Relaxed surfaces of PtAlSi (F-43m)

Miller indices refer to the conventional cell with roughly a = 5.8 Å. A slab's termination, or an adsorbate's site, needn't be the most stable one. Unless it was free, the lattice is the bulk crystal's, which may come from another functional.

A (111) slab (5 Al, 5 Pt and 5 Si atoms), relaxed in r2SCAN with the first 5 atoms held:
15
Lattice="4.1003 0 0 -2.0501 3.5509 0 0 0 29.2853" pbc="T T F"
Si 2.05 1.184 12.132
Al 0 2.367 13.806
Pt 2.05 1.184 14.643
Si 0 0 15.48
Al 2.05 1.184 17.154
Al 2.05 1.184 7.315
Pt 0 0 8.016
Si 0 2.367 8.774
Al 0 0 10.507
Pt 0 2.367 11.299
Pt 0 0 17.983
Si 0 2.367 18.863
Al 0 0 20.498
Pt 0 2.367 21.348
Si 2.05 1.184 22

A (331) slab (10 Al, 10 Pt and 10 Si atoms), relaxed in r2SCAN with the first 12 atoms held:
30
Lattice="4.1003 0 0 2.0501 8.9363 0 0 0 26.8578" pbc="T T F"
Al 2.05 2.352 11.101
Pt 4.1 0.941 11.433
Si 4.1 8.466 11.766
Al 4.1 5.644 12.431
Pt 2.05 4.233 12.764
Si 4.1 2.822 13.096
Al 0 0 13.761
Pt 4.1 7.525 14.094
Si 2.05 6.114 14.427
Al 2.05 3.292 15.092
Pt 4.1 1.881 15.424
Si 2.05 0.47 15.757
Al 2.048 1.213 7.394
Pt 2.048 8.748 7.591
Si 4.098 7.436 7.78
Al 4.097 4.69 8.425
Pt 2.048 3.27 8.774
Si 4.099 1.863 9.039
Al 2.047 7.93 9.873
Pt 4.098 6.549 10.143
Si 2.049 5.135 10.409
Al 4.099 6.584 16.411
Pt 2.049 5.186 16.732
Si 4.1 3.794 17.068
Al 4.098 0.896 17.727
Pt 4.099 8.439 18.099
Si 2.05 7.12 18.314
Al 2.049 4.24 19.035
Pt 4.099 2.802 19.288
Si 2.048 1.501 19.515

A (110) slab (8 Al, 8 Pt and 8 Si atoms), relaxed in r2SCAN:
24
Lattice="4.1003 0 0 0 5.7986 0 0 0 28.5709" pbc="T T F"
Al 2.05 1.4 7.173
Si 2.05 4.422 7.187
Pt 0 5.728 7.207
Si 0 1.443 9.14
Pt 2.05 2.893 9.164
Al 0 4.315 9.218
Pt 0 0.017 11.212
Al 2.05 1.449 11.227
Si 2.05 4.371 11.223
Pt 2.05 2.919 13.247
Si 0 1.469 13.26
Al 0 4.368 13.27
Pt 0 0.02 15.324
Al 2.05 1.468 15.301
Si 2.05 4.368 15.311
Si 0 1.471 17.348
Al 0 4.348 17.343
Pt 2.05 2.916 17.359
Al 2.05 1.415 19.353
Si 2.05 4.342 19.431
Pt 0 5.792 19.407
Si 0 1.523 21.384
Pt 2.05 2.829 21.364
Al 0 4.299 21.398
